Relaxed structures: amorphous SiO2/HfO2 with an oxide layer of 50% Tc and 50% Ti

Each slab has the added oxide between SiO2 below and HfO2 above. Learned potentials melted, quenched and relaxed it. DFT then relaxed only its middle, for up to 12 steps.

A slab (Hf24O118Si24Tc4Ti4), relaxed in r2SCAN:
174
Lattice="10.5 0 0 0 10.5 0 0 0 31" pbc="T T F"
O 3.506 0.895 5.317
O 6.03 0.002 5.444
O 8.492 1.073 5.545
O 0.724 1.404 5.467
O 3.828 8.836 5.756
Si 4.524 10.298 5.98
Si 2.151 1.126 6.2
Si 9.848 1.529 6.324
O 1.508 7.546 6.317
Si 7.138 0.727 6.39
O 4.62 3.964 6.429
O 7.426 4.479 6.373
O 1.972 4.996 6.526
O 9.909 5.659 6.607
O 9.697 3.078 6.731
Si 2.565 8.672 6.8
O 1.912 10.171 6.922
O 6.497 2.115 6.96
Si 6.124 3.7 7.032
Si 0.924 6.165 6.992
O 2.488 2.455 7.096
Si 3.104 3.962 7.096
Si 8.919 4.444 7.079
O 4.598 0.019 7.618
O 9.974 0.565 7.638
O 7.571 10.186 7.574
O 3.237 8.404 8.275
Si 8.942 10.105 8.456
O 6.092 4.233 8.575
O 3.309 4.565 8.562
O 0.801 6.593 8.561
O 8.658 4.427 8.698
O 9.435 8.549 8.69
Si 4.135 9.627 8.903
Si 10.353 7.524 9.483
Si 7.364 4.119 9.587
O 5.492 9.021 9.599
O 8.915 0.201 9.946
O 3.327 10.354 10.107
Si 3.263 4.484 10.192
O 7.534 2.693 10.293
O 0.891 8.48 10.266
O 9.304 6.801 10.498
O 3.5 2.909 10.561
O 7.316 5.141 10.795
O 1.872 5.096 10.876
O 4.421 5.272 11.068
Si 5.972 8.83 11.144
Si 7.987 6.453 11.398
O 6.697 7.418 11.382
Si 8.641 10.399 11.505
O 7.156 9.806 11.595
O 5.695 1.735 11.71
Si 3.364 10.107 11.734
Si 7.221 2.289 11.835
Si 0.727 8.714 11.848
Si 4.2 2.319 11.916
O 4.636 9.127 12.035
O 9.813 9.469 12.152
O 8.436 1.298 12.281
Si 1.543 5.766 12.348
O 0.824 7.222 12.443
O 2.007 9.514 12.351
O 3.4 1.043 12.461
Si 4.319 5.124 12.718
O 8.507 6.221 12.918
O 7.178 3.422 12.951
O 4.138 3.517 12.998
O 0.411 4.925 13.146
O 2.941 5.865 13.15
O 5.508 5.595 13.673
Si 9.693 5.683 13.921
Hf 6.83 4.368 14.594
O 8.92 4.442 14.663
O 10.048 6.823 15.001
O 5.054 8.316 15.108
O 5.664 2.721 15.274
O 6.702 6.21 15.912
O 9.897 9.422 15.986
O 4.171 0.642 16.249
O 9.654 1.55 16.156
Ti 9.413 3.378 16.271
Tc 5.245 7.162 16.289
O 7.533 3.788 16.497
O 0.366 4.305 16.487
O 3.785 6.214 16.482
Tc 4.789 2.127 16.679
Ti 10.028 7.644 16.675
O 3.505 3.22 16.931
O 3.042 8.843 17.221
Tc 9.917 0.145 17.38
O 9.008 6.285 17.512
O 1.072 7.067 17.504
O 0.991 0.435 17.822
O 5.634 7.903 17.805
O 5.482 4.898 17.883
Hf 7.442 5.024 18.112
O 5.654 1.971 18.198
O 9.195 3.751 18.289
Ti 3.744 5.038 18.271
Hf 0.264 5.239 18.341
O 9.467 8.892 18.272
O 8.869 0.939 18.546
O 2.044 4.275 18.586
Tc 2.514 8.175 18.675
O 3.71 6.61 19.325
O 1.27 8.891 19.523
O 7.295 6.542 19.681
O 7.144 3.929 19.844
O 10.39 6.655 19.841
O 3.934 9.132 19.805
O 4.072 4.019 19.912
O 7.056 9.108 19.864
Hf 9.14 2.639 20.114
Hf 1.979 2.772 20.146
Hf 5.493 7.829 20.099
Hf 8.851 7.957 20.104
O 3.538 1.494 20.24
O 0.214 4.203 20.178
O 0.348 1.707 20.285
Hf 5.5 2.416 20.418
O 7.517 1.534 20.703
Ti 3.768 10.264 21.417
Hf 7.229 5.175 21.512
O 5.421 6.281 21.455
Hf 7.13 10.254 21.541
Hf 3.659 5.225 21.58
Hf 0.141 5.569 21.62
O 2.017 6.253 21.624
O 1.963 10.355 21.561
O 5.361 0.877 21.696
O 8.844 9.111 21.747
O 8.799 6.456 21.769
O 2.219 3.617 21.908
O 8.89 3.774 21.889
O 5.476 8.903 21.89
O 2.285 9.008 21.942
O 5.56 3.712 21.97
O 0.256 4.902 23.604
O 3.741 4.903 23.605
O 7.245 4.902 23.6
O 0.254 10.154 23.608
O 3.75 10.152 23.612
O 7.253 10.153 23.614
O 0.255 2.376 23.807
O 3.752 2.376 23.805
O 7.257 2.377 23.802
O 0.249 7.628 23.8
O 3.748 7.627 23.806
O 7.25 7.626 23.797
Hf 2.003 3.494 24.093
Hf 5.503 3.492 24.086
Hf 9.006 3.491 24.089
Hf 1.999 8.744 24.093
Hf 5.5 8.744 24.096
Hf 9.001 8.744 24.092
Hf 0.255 0.905 25.196
Hf 3.754 0.907 25.196
Hf 7.255 0.909 25.196
Hf 0.249 6.158 25.19
Hf 3.746 6.154 25.19
Hf 7.248 6.157 25.185
O 2.006 2.056 25.623
O 5.506 2.056 25.616
O 9.004 2.057 25.623
O 1.999 4.864 25.567
O 5.496 4.863 25.555
O 8.999 4.866 25.556
O 1.995 7.307 25.619
O 5.501 7.304 25.618
O 8.996 7.306 25.617
O 2.002 10.113 25.568
O 5.503 10.114 25.569
O 9.008 10.114 25.566

A slab (Hf24O118Si24Tc4Ti4), relaxed in r2SCAN:
174
Lattice="10.5 0 0 0 10.5 0 0 0 31" pbc="T T F"
O 4.682 3.587 5.472
O 5.248 6.187 5.55
O 3.889 1.062 5.556
O 7.399 4.626 5.584
O 4.439 8.883 5.646
O 2.062 2.992 5.909
O 0.279 1.008 5.989
Si 5.783 4.693 5.968
Si 3.622 2.554 6.195
O 9.86 3.636 6.16
O 8.658 9.953 6.245
O 9.553 6.292 6.318
Si 5.192 7.603 6.344
Si 4.602 10.347 6.354
O 6.201 0.14 6.521
Si 0.587 2.57 6.481
Si 8.778 4.847 6.485
O 6.732 8.081 6.621
O 0.325 8.695 6.756
Si 10.162 10.208 6.786
Si 7.301 9.563 7.024
Si 10.303 7.266 7.41
O 5.727 4.439 7.56
O 4.367 7.405 7.715
O 3.867 2.398 7.815
O 4.069 10.345 7.899
O 8.222 4.952 8.031
O 1.017 6.368 8.026
O 0.714 2.523 8.097
O 10.142 0.188 8.34
O 7.586 9.566 8.627
Si 6.739 4.906 8.718
O 9.318 7.638 8.654
Si 4.22 1.172 8.841
Si 10.347 1.604 9.108
Si 4.479 6.776 9.188
O 8.835 2.206 9.251
O 5.911 6.078 9.393
O 5.634 1.132 9.583
O 3.088 6.025 9.6
Si 1.481 6.413 9.601
Si 8.559 8.663 9.62
O 3.015 1.215 9.88
O 6.791 3.785 9.856
O 1.392 7.953 10.072
O 4.806 7.995 10.293
Si 7.991 2.899 10.45
O 7.6 7.714 10.527
O 0.401 1.6 10.62
O 0.445 5.649 10.604
O 9.714 9.356 10.583
Si 6.01 0.757 11.136
Si 0.723 8.985 11.095
O 8.943 3.935 11.247
Si 6.183 8.196 11.152
Si 3.01 0.724 11.413
O 7.264 1.774 11.37
O 6.539 9.753 11.369
O 1.949 9.985 11.399
Si 10.211 4.782 11.802
O 4.551 0.621 11.87
Si 0.802 2.127 12.138
O 0.849 3.73 12.188
O 2.368 1.797 12.386
O 5.996 7.354 12.572
O 0.469 8.369 12.621
O 9.73 5.526 13.167
O 3.427 6.331 13.197
O 10.431 1.456 13.283
O 6.392 1.235 13.582
Tc 4.955 6.548 13.853
O 2.93 9.207 13.877
O 7.91 9.486 13.877
Tc 1.35 8.751 14.177
O 5.534 5.026 14.384
Tc 7.304 0.338 14.67
Si 9.441 4.991 14.724
O 7.994 4.234 14.823
O 1.353 7.293 15.02
O 10.496 3.842 15.133
O 0.591 9.972 15.096
O 4.844 7.551 15.18
O 8.522 1.434 15.271
Hf 0.209 1.917 15.29
O 2.171 2.232 15.322
O 4.984 2.497 15.794
O 9.618 6.222 15.772
O 6.12 10.417 15.899
Ti 6.643 3.706 15.972
Ti 3.37 3.075 16.305
O 8.614 9.582 16.507
O 3.645 4.845 16.839
O 6.775 4.904 17.14
O 0.084 1.582 17.236
Ti 0.22 6.871 17.152
O 1.852 7.765 17.392
Hf 5.218 0.967 17.53
O 6.808 2.409 17.474
O 3.951 9.9 17.595
O 7.113 7.736 17.78
O 3.482 2.2 17.914
Tc 8.098 9.144 18.038
O 9.739 8.009 18.233
Si 3.886 5.455 18.321
O 4.44 7 18.252
Ti 3.209 8.434 18.346
O 6.784 10.243 18.354
O 0.163 5.725 18.471
Hf 7.335 3.735 18.994
Hf 10.357 1.567 19.135
O 5.208 4.946 19.219
O 2.608 5.188 19.222
O 9.118 10.346 19.236
O 9.023 2.939 19.352
O 7.993 5.648 19.449
O 1.563 0.309 19.522
O 4.907 1.003 19.596
Hf 6.275 6.883 19.675
Hf 2.969 1.727 19.88
Hf 9.636 6.671 19.949
O 1.244 2.871 19.959
O 7.964 8.142 20.133
O 2.614 8.411 20.062
O 5.322 8.535 20.222
O 6.477 3.147 20.638
Hf 1.836 4.614 20.989
O 10.352 8.371 21.07
Hf 1.48 9.58 21.138
Hf 5.194 10.193 21.093
O 3.453 3.149 21.189
Hf 8.766 9.729 21.182
Hf 5.089 4.361 21.267
O 0.127 5.666 21.386
O 10.346 0.476 21.544
O 6.352 6.015 21.473
O 7.015 0.253 21.583
O 3.266 0.363 21.561
O 3.41 5.695 21.669
O 1.627 4.523 23.256
O 5.125 4.522 23.255
O 8.62 4.524 23.258
O 1.636 9.773 23.252
O 5.137 9.772 23.257
O 8.631 9.774 23.253
O 1.629 1.802 23.446
O 8.629 1.805 23.45
O 1.63 7.051 23.45
O 5.13 1.801 23.453
O 5.132 7.052 23.452
O 8.631 7.052 23.451
Hf 3.379 0.688 23.736
Hf 6.88 0.688 23.739
Hf 10.379 0.689 23.732
Hf 3.38 5.938 23.737
Hf 6.879 5.937 23.74
Hf 10.379 5.938 23.739
Hf 1.626 3.273 24.839
Hf 5.126 3.276 24.841
Hf 8.626 3.274 24.843
Hf 1.633 8.526 24.838
Hf 5.134 8.525 24.842
Hf 8.633 8.525 24.84
O 3.375 4.573 25.213
O 6.87 4.57 25.216
O 10.372 4.57 25.212
O 3.384 9.824 25.213
O 6.885 9.821 25.215
O 10.382 9.821 25.205
O 3.374 2.13 25.262
O 6.878 2.127 25.267
O 10.379 2.127 25.263
O 3.382 7.382 25.262
O 6.884 7.378 25.267
O 10.383 7.379 25.266

A slab (Hf24O118Si24Tc4Ti4), relaxed in r2SCAN:
174
Lattice="10.5 0 0 0 10.5 0 0 0 31" pbc="T T F"
O 6.951 3.549 5.401
O 6.337 0.711 5.47
O 8.089 6.135 5.726
O 4.456 2.57 5.771
O 9.718 8.455 5.783
Si 6.037 2.273 5.912
O 1.895 8.942 5.935
O 7.079 8.586 5.953
O 0.237 0.528 6.078
Si 8.378 7.651 6.318
O 2.039 2.406 6.408
Si 7.242 4.876 6.373
Si 0.393 9.435 6.377
O 4.548 9.423 6.442
Si 6.135 9.835 6.392
O 3.613 6.975 6.462
O 5.799 5.492 6.767
Si 3.227 8.515 6.79
O 9.952 2.892 6.899
Si 0.662 1.818 6.984
Si 3.451 2.865 7.027
O 3.433 4.455 7.309
Si 4.321 5.8 7.333
O 6.229 2.314 7.51
O 8.01 4.345 7.718
O 8.595 7.397 7.906
O 6.647 10.227 7.889
O 0.296 9.447 7.99
Si 8.977 3.139 8.181
O 3.767 2.085 8.444
O 2.76 8.645 8.364
Si 6.831 1.205 8.51
O 0.946 1.65 8.595
O 8.358 1.677 8.613
O 4.397 6.359 8.829
Si 1.286 8.733 9.051
O 0.512 7.299 9.228
Si 9.381 7.336 9.296
O 9.9 3.513 9.486
O 6.078 0.859 9.942
Si 0.671 2.574 9.889
O 5.476 8.566 9.903
Si 3.545 2.776 9.991
O 2.047 3.448 10.034
O 8.914 8.69 10.04
O 8.915 6.042 10.131
Si 4.471 7.309 10.123
O 1.233 9.684 10.332
O 4.687 3.839 10.527
O 2.949 7.678 10.666
Si 5.827 9.94 10.768
O 0.367 1.579 11.14
O 3.453 1.63 11.102
O 4.872 6.376 11.386
O 6.968 4.989 11.466
Si 0.659 0.027 11.585
Si 8.301 5.905 11.614
Si 8.553 8.938 11.592
Si 5.364 4.844 11.654
O 7.164 9.756 11.658
O 4.534 9.957 11.735
O 8.221 7.442 12.202
O 9.798 9.828 12.165
Si 3.492 0.556 12.299
O 2.292 5.301 12.342
Tc 2.358 6.98 12.3
O 0.783 7.547 12.393
O 1.962 0.052 12.586
O 9.252 5.081 12.626
O 5.021 4.518 13.2
O 3.23 7.555 13.62
O 4.166 1.082 13.653
Si 9.505 5.066 14.213
O 10.341 3.786 14.587
O 10.112 0.796 14.661
O 10.149 6.565 14.66
O 7.747 8.194 14.742
Ti 4.608 4.504 15.018
Ti 0.507 2.083 15.108
O 8.153 5.439 15.114
Si 3.873 1.416 15.212
O 2.304 1.705 15.325
O 4.684 2.801 15.523
O 3.065 5.187 15.495
Tc 8.738 7.26 15.676
O 4.443 0.267 16.212
O 9.824 8.424 16.418
O 5.3 5.351 16.611
O 0.182 2.424 17
O 10.099 5.052 17.138
O 7.834 6.894 17.203
O 4.17 7.809 17.189
O 2.089 9.864 17.348
Hf 3.283 6.024 17.362
Ti 3.84 9.554 17.451
O 1.57 6.931 17.671
O 2.138 4.025 17.848
Ti 6.62 5.568 17.838
Tc 0.331 3.841 18.014
Hf 0.69 8.565 18
O 7.177 4.011 18.291
O 8.331 0.337 18.493
O 9.656 3.194 19.191
O 3.784 5.451 19.305
O 9.666 8.181 19.299
O 4.076 9.869 19.3
O 6.199 6.35 19.463
O 0.822 5.017 19.622
O 6.5 1.849 19.731
O 6.578 9.284 19.736
O 1.328 2.165 19.753
O 3.795 2.216 19.763
O 1.357 9.384 19.759
Tc 7.592 0.354 19.997
Hf 2.62 3.918 20.044
O 8.615 5.637 19.993
Hf 2.529 0.526 20.105
Hf 7.886 3.681 20.202
Hf 7.909 7.511 20.193
O 8.615 1.751 20.854
O 8.718 9.87 20.996
Hf 4.958 5.93 21.138
Hf 5.017 9.221 21.242
Hf 5.085 2.203 21.316
Hf 0.016 2.33 21.322
Hf 10.314 5.688 21.302
O 3.944 7.567 21.257
Hf 0.092 8.92 21.283
O 4.018 4.085 21.5
O 3.807 0.409 21.639
O 6.481 3.863 21.622
O 1.008 0.444 21.707
O 6.363 0.422 21.737
O 9.302 3.96 21.706
O 1.174 7.304 21.731
O 9.168 7.404 21.722
O 6.463 7.483 21.725
O 1.351 3.901 21.767
O 0.057 2.175 23.398
O 5.306 2.175 23.404
O 0.057 5.676 23.399
O 5.306 5.675 23.405
O 0.058 9.175 23.4
O 5.307 9.174 23.404
O 2.584 2.17 23.6
O 7.832 2.17 23.6
O 2.584 5.67 23.598
O 7.833 5.671 23.599
O 2.585 9.171 23.596
O 7.835 9.169 23.6
Hf 1.472 0.42 23.883
Hf 6.721 0.419 23.889
Hf 1.472 3.92 23.883
Hf 6.72 3.921 23.888
Hf 1.471 7.42 23.882
Hf 6.721 7.42 23.888
Hf 4.057 2.169 24.989
Hf 9.309 2.17 24.984
Hf 4.056 5.67 24.988
Hf 9.308 5.67 24.985
Hf 4.056 9.169 24.987
Hf 9.309 9.168 24.986
O 0.104 0.424 25.356
O 2.912 0.42 25.411
O 5.353 0.422 25.361
O 8.164 0.42 25.412
O 0.104 3.921 25.355
O 2.912 3.921 25.411
O 5.353 3.922 25.363
O 8.164 3.921 25.411
O 0.105 7.423 25.357
O 2.911 7.42 25.41
O 5.352 7.423 25.362
O 8.163 7.419 25.413

A slab (Hf24O118Si24Tc4Ti4), relaxed in r2SCAN:
174
Lattice="10.5 0 0 0 10.5 0 0 0 31" pbc="T T F"
O 7.549 8.555 5.346
O 9.002 6.321 5.527
O 10.416 8.448 5.482
O 5.518 10.246 5.69
O 6.22 2.295 5.877
Si 8.935 7.883 5.887
O 3.552 1.296 5.987
O 8.865 1.651 6.07
O 2.024 6.709 6.139
O 2.268 9.375 6.099
O 0.997 1.225 6.215
O 8.237 4.099 6.337
O 0.493 4.634 6.285
Si 5.123 1.172 6.367
Si 1.264 8.144 6.386
Si 6.49 9.203 6.424
Si 2.34 0.419 6.621
Si 7.66 2.62 6.589
Si 9.44 5.14 6.555
Si 10.136 1.412 7.04
Si 1.809 5.321 7.006
O 3.163 4.462 7.308
O 5.609 8.139 7.28
O 8.773 8.165 7.495
O 7.305 10.165 7.473
O 9.89 0.076 7.919
O 0.75 8.021 7.935
O 5.156 1.197 8.005
O 9.471 5.821 8.033
O 10.246 2.674 8.069
O 2.434 0.303 8.231
O 7.465 2.416 8.193
Si 8.641 9.618 8.197
O 1.423 5.681 8.559
O 5.323 3.706 8.705
Si 4.047 4.688 8.7
O 4.529 6.225 8.711
Si 0.167 6.698 8.731
Si 5.025 7.752 8.756
Si 6.013 2.256 8.902
O 3.753 8.69 9.172
Si 2.832 9.962 9.546
Si 10.358 2.469 9.741
O 6.225 7.872 9.841
O 8.368 9.493 9.779
O 3.287 4.476 10.077
O 0.529 1.076 10.183
O 10.28 7.08 10.232
O 0.815 3.646 10.309
O 3.689 0.546 10.422
O 6.12 1.767 10.415
O 1.625 9.468 10.466
O 8.983 2.598 10.642
Si 7.267 8.726 10.714
Si 2.19 3.932 11.075
Si 0.695 0.021 11.5
Si 9.806 7.723 11.639
O 6.426 9.821 11.553
O 8.17 7.763 11.663
Si 6.177 0.906 11.779
O 2.885 2.714 11.843
Si 3.329 1.169 11.864
O 10.371 9.155 12.042
Si 8.926 2.052 12.193
O 1.879 5.053 12.21
O 2.049 0.403 12.475
O 10.101 1.015 12.459
O 4.785 1.09 12.64
O 7.446 1.488 12.582
O 10.327 6.673 12.8
O 3.836 8.814 13.08
O 9.044 3.33 13.249
Si 1.023 5.763 13.329
O 2.19 6.766 14.069
Tc 2.884 8.368 14.354
O 1.684 9.493 14.521
O 0.548 4.862 14.582
O 3.259 2.806 14.669
Ti 9.313 4.26 14.725
O 8.327 5.749 14.898
O 5.826 2.482 15.474
O 0.916 1.467 15.555
O 5.697 5.752 15.592
Tc 4.227 2.346 15.936
O 3.83 8.362 15.899
O 8.507 3.719 16.338
Ti 7.284 5.386 16.364
O 3.817 0.682 16.481
O 0.137 9.554 16.648
Ti 5.08 7.042 16.756
Tc 0.325 0.692 16.934
O 9.262 1.349 17.333
O 3.939 3.43 17.264
O 6.976 6.915 17.415
O 4.05 6.039 17.713
O 6.576 4.285 17.897
O 5.292 8.52 18.027
Hf 3.756 9.732 17.954
O 6.746 1.322 18.193
Hf 8.005 2.829 18.244
O 1.418 0.977 18.315
O 2.189 8.84 18.533
O 9.28 4.824 18.63
O 1.377 3.884 18.715
Hf 4.808 4.557 18.865
O 0.825 6.596 19.134
Ti 6.818 7.771 19.236
Tc 0.3 4.968 19.413
O 4.689 2.663 19.749
O 8.426 7.153 19.704
O 4.376 10.372 19.716
O 9.671 2.545 19.81
Hf 6.137 1.055 20.044
O 5.644 6.409 19.953
O 7.054 9.509 19.954
O 10.059 9.897 20.006
O 7.159 2.904 20.136
Hf 1.08 8.485 20.194
O 3.393 4.898 20.347
Hf 0.718 1.248 20.376
O 1.907 10.18 21.055
O 1.997 2.477 21.17
O 0.137 4.929 21.167
O 2.749 7.785 21.151
Hf 3.818 3.036 21.498
Hf 4.244 6.402 21.482
Hf 8.618 9.701 21.494
O 7.526 0.924 21.636
Hf 8.562 2.732 21.551
Hf 8.72 6.523 21.62
Hf 3.782 9.717 21.586
O 8.15 4.656 21.856
O 10.316 7.971 21.866
O 4.771 1.116 21.952
O 10.101 1.176 22.048
O 7.672 8.069 22.122
O 5.048 8.22 22.055
O 5.026 4.609 22.155
O 3.853 2.874 23.686
O 9.105 2.878 23.676
O 3.854 6.371 23.685
O 9.106 6.37 23.675
O 3.858 9.871 23.683
O 9.109 9.87 23.675
O 1.133 2.866 23.877
O 6.38 2.87 23.881
O 1.133 6.366 23.88
O 6.382 6.369 23.881
O 1.135 9.867 23.874
O 6.383 9.869 23.876
Hf 0.023 1.115 24.159
Hf 5.27 1.118 24.169
Hf 0.019 4.616 24.162
Hf 5.268 4.62 24.171
Hf 0.022 8.115 24.16
Hf 5.271 8.119 24.169
Hf 2.603 2.865 25.27
Hf 7.858 2.869 25.263
Hf 2.605 6.365 25.27
Hf 7.859 6.367 25.264
Hf 2.605 9.865 25.267
Hf 7.859 9.867 25.261
O 3.901 1.119 25.641
O 9.153 1.121 25.629
O 3.898 4.62 25.644
O 9.151 4.621 25.637
O 3.9 8.118 25.64
O 9.153 8.117 25.632
O 1.458 1.114 25.691
O 6.713 1.118 25.691
O 1.457 4.614 25.692
O 6.711 4.619 25.694
O 1.458 8.117 25.691
O 6.712 8.12 25.692

A slab (Hf24O118Si24Tc4Ti4), relaxed in r2SCAN:
174
Lattice="10.5 0 0 0 10.5 0 0 0 31" pbc="T T F"
O 5.884 4.93 5.412
O 6.747 2.186 5.498
O 7.482 9.965 5.564
O 4.007 6.961 5.696
O 6.456 7.503 5.71
O 4.28 2.982 5.861
O 2.08 8.963 5.904
O 2.395 1.121 5.98
O 1.597 6.34 6.034
Si 5.82 3.424 6.068
O 1.711 3.65 6.064
Si 5.43 6.338 6.139
Si 7.099 0.85 6.364
Si 2.645 7.499 6.386
O 8.898 7.745 6.423
Si 7.484 8.54 6.376
Si 2.865 2.581 6.501
O 9.919 5.189 6.483
Si 1.023 4.974 6.675
Si 1.762 10.338 6.735
O 0.201 0.15 7.064
O 5.765 0.5 7.264
Si 9.241 6.435 7.313
O 8.332 1.097 7.384
O 6.34 3.605 7.609
O 5.428 6.012 7.755
O 7.07 8.876 7.924
O 7.943 5.783 8.004
O 2.886 7.628 7.99
O 3.097 2.569 8.1
Si 9.657 0.679 8.195
O 2.472 10.2 8.178
O 1.308 4.886 8.277
Si 6.574 5.019 8.391
O 10.321 6.966 8.434
Si 6.027 9.979 8.515
Si 3.154 8.936 8.912
O 10.076 2.051 8.989
O 4.735 9.194 9.043
Si 0.568 5.843 9.352
O 9.502 10.048 9.375
O 6.66 0.338 9.708
Si 3.097 2.565 9.686
O 6.58 4.728 9.97
O 9.814 5.182 10.137
O 3.6 1.134 10.295
O 1.649 2.938 10.289
O 2.485 8.745 10.337
O 4.012 3.712 10.371
Si 0.209 2.284 10.474
O 1.664 6.2 10.469
Si 9.755 10.168 10.994
Si 6.877 0.802 11.23
O 0.325 0.861 11.192
O 7.061 2.422 11.292
Si 6.808 4.035 11.421
O 9.912 3.122 11.585
O 0.209 9.003 11.642
O 8.284 0.03 11.68
Si 9.636 4.704 11.672
Si 1.875 8.944 11.813
Si 3.891 0.842 11.882
O 5.486 0.421 12.043
Si 3.984 3.837 12.005
O 8.08 4.796 12.114
Si 1.744 6.034 12.086
O 5.505 4.285 12.367
O 2.833 10.184 12.398
O 2.9 4.952 12.486
O 3.681 2.321 12.595
O 0.264 5.482 12.565
O 2.089 7.534 12.636
O 0.783 9.659 14.32
O 8.743 6.093 14.902
O 4.586 7.652 15.591
O 9.858 3.732 15.672
O 2.285 3.87 15.659
Tc 0.951 9.532 15.977
Tc 9.136 5.143 16.221
O 1.957 8.217 16.29
O 7.109 8.453 16.297
O 1.921 0.436 16.486
O 9.861 8.549 16.497
O 9.971 0.457 16.562
O 4.596 4.828 16.617
O 6.967 0.582 16.865
Tc 5.529 8.059 16.899
Ti 8.402 10.018 16.874
O 7.608 4.711 17.045
Tc 3.075 4.032 17.104
O 10.296 6.01 17.19
O 4.602 2.686 17.487
O 4.875 9.49 17.68
O 2.455 5.437 17.937
O 5.611 6.705 17.965
O 2.162 2.741 18.128
Hf 0.709 1.125 18.182
Hf 5.557 1.078 18.212
Hf 5.931 4.343 18.213
Hf 10.049 7.887 18.491
O 8.519 9.466 18.556
O 0.948 9.59 18.578
O 9.5 1.952 18.718
O 6.747 2.629 18.866
O 8.558 6.622 18.87
O 4.224 4.345 19.63
O 4.052 0.924 19.764
O 1.01 7.188 19.751
O 6.546 0.407 19.887
O 1.556 1.048 20.027
O 6.76 4.975 19.968
O 3.603 7.926 19.987
Ti 8.324 2.12 20.087
O 1.53 4.36 20.091
Hf 2.764 6.027 20.111
O 6.659 7.925 20.273
Hf 2.635 9.749 20.27
Hf 2.705 2.675 20.374
Ti 7.891 6.444 20.513
Ti 7.868 9.669 20.549
O 9.25 8.376 20.629
O 9.172 3.418 20.926
O 8.87 0.583 20.954
Hf 5.536 4.369 21.547
Hf 5.388 0.925 21.584
Hf 0.235 4.323 21.644
O 4.216 6.019 21.583
O 9.45 6.023 21.57
Hf 5.17 7.87 21.59
O 4.246 2.671 21.692
Hf 0.286 7.655 21.653
O 4.19 9.719 21.696
O 1.525 9.279 21.825
O 6.746 2.57 21.873
O 1.586 6.084 22.016
O 1.566 2.809 22.056
O 6.696 6.127 22.128
O 6.764 9.675 22.094
O 0.337 0.868 23.703
O 5.588 0.865 23.706
O 0.333 4.355 23.714
O 5.584 4.355 23.708
O 0.335 7.854 23.703
O 5.586 7.855 23.701
O 2.861 0.858 23.894
O 8.111 0.862 23.902
O 2.858 4.354 23.908
O 8.109 4.358 23.911
O 2.857 7.852 23.892
O 8.109 7.86 23.899
Hf 1.742 2.605 24.194
Hf 6.993 2.609 24.195
Hf 1.741 6.102 24.193
Hf 6.993 6.108 24.19
Hf 1.746 9.606 24.181
Hf 6.996 9.61 24.189
Hf 4.327 0.855 25.285
Hf 9.581 0.859 25.288
Hf 4.329 4.353 25.29
Hf 9.577 4.357 25.297
Hf 4.326 7.852 25.28
Hf 9.578 7.858 25.286
O 0.369 9.61 25.648
O 0.369 2.605 25.667
O 3.178 2.601 25.72
O 5.617 2.607 25.665
O 8.43 2.608 25.724
O 0.368 6.11 25.664
O 3.179 6.108 25.716
O 5.617 6.107 25.657
O 8.428 6.113 25.718
O 3.179 9.603 25.706
O 5.617 9.606 25.652
O 8.43 9.609 25.717
